Relaxed structures: Al0.3125Ga0.6875As0.125Sb0.875/AlAs0.4375Sb0.5625 on InAs(001)

Each layer is strained to the substrate's lattice, and an alloy is one quasirandom cell.

A superlattice of the two layers (Al33As12Ga15Sb36), relaxed in r2SCAN:
96
Lattice="8.6069 0 0 0 8.6069 0 0 0 35.5508" pbc="T T T"
Ga 4.308 0.004 0.812
Al 8.598 0.07 0.773
Ga 0.008 4.253 0.76
Ga 4.293 4.301 0.771
Sb 2.158 4.312 2.299
Sb 6.444 4.316 2.315
Sb 2.157 8.593 2.311
Sb 6.444 8.6 2.328
Al 6.444 2.144 3.848
Al 2.163 2.154 3.808
Al 2.251 6.45 3.876
Ga 6.377 6.472 3.891
Sb 0.014 6.468 5.337
As 4.293 6.472 5.318
Sb 0.02 2.131 5.351
Sb 4.285 2.146 5.364
Ga 4.299 4.414 6.741
Ga 0 4.307 6.821
Al 4.206 8.498 6.815
Ga 0.1 8.595 6.902
Sb 2.169 4.324 8.291
Sb 6.436 4.324 8.294
As 2.173 8.584 8.291
Sb 6.448 8.587 8.293
Ga 2.172 2.058 9.716
Ga 2.155 6.547 9.736
Ga 6.442 2.148 9.793
Ga 6.461 6.458 9.822
Sb 0.017 2.145 11.298
Sb 4.29 2.134 11.295
Sb 0.024 6.466 11.291
Sb 4.288 6.473 11.29
Ga 0.018 4.328 12.829
Ga 4.286 4.308 12.793
Ga 4.3 8.605 12.82
Al 0.005 8.586 12.856
Sb 6.431 4.333 14.349
Sb 2.175 4.33 14.359
Sb 2.182 8.577 14.371
Sb 6.425 8.583 14.357
Al 2.159 2.154 15.847
Al 6.446 2.142 15.858
Ga 6.337 6.475 15.944
Al 2.278 6.452 15.959
Sb 0.006 2.128 17.379
Sb 4.296 2.141 17.392
As 4.3 6.476 17.429
Sb 8.605 6.475 17.359
Al 4.315 4.395 18.811
Al 8.59 4.313 18.86
Al 4.219 8.529 18.891
Al 0.088 8.592 18.947
As 2.159 0.001 20.329
Sb 2.156 4.31 20.339
Sb 6.448 4.302 20.406
Sb 6.452 8.603 20.393
Al 2.144 6.566 21.745
Al 2.094 2.051 21.783
Al 6.456 6.46 21.935
Al 6.547 2.14 21.962
As 0.08 2.13 23.274
Sb 4.254 2.133 23.348
Sb 0.065 6.467 23.37
Sb 4.231 6.471 23.374
Al 0.131 4.163 24.745
Al 0.117 0.132 24.768
Al 4.174 0.009 24.913
Al 4.16 4.29 24.885
Sb 6.492 0.039 26.232
Sb 6.49 4.262 26.234
As 2.099 0.038 26.266
As 2.099 4.261 26.262
Al 2.04 6.454 27.532
Al 2.13 2.149 27.633
Al 6.592 6.469 27.712
Al 6.46 2.134 27.818
As 0.054 2.137 29.035
As 4.238 2.126 29.019
As 0.073 6.474 29.044
Sb 4.258 6.468 29.04
Al 0.043 4.296 30.308
Al 0.119 0.015 30.39
Al 4.264 4.166 30.414
Al 4.166 0.126 30.495
Sb 6.484 0.047 31.847
As 2.102 0.057 31.905
Sb 6.493 4.25 31.85
Sb 2.114 4.268 31.933
Al 6.452 6.455 33.31
Al 2.142 6.576 33.268
Al 2.015 2.054 33.421
Al 6.606 2.143 33.468
Sb 4.302 2.131 34.826
Sb 0.004 6.47 34.826
Sb 4.288 6.478 34.822
As 0.014 2.137 34.924
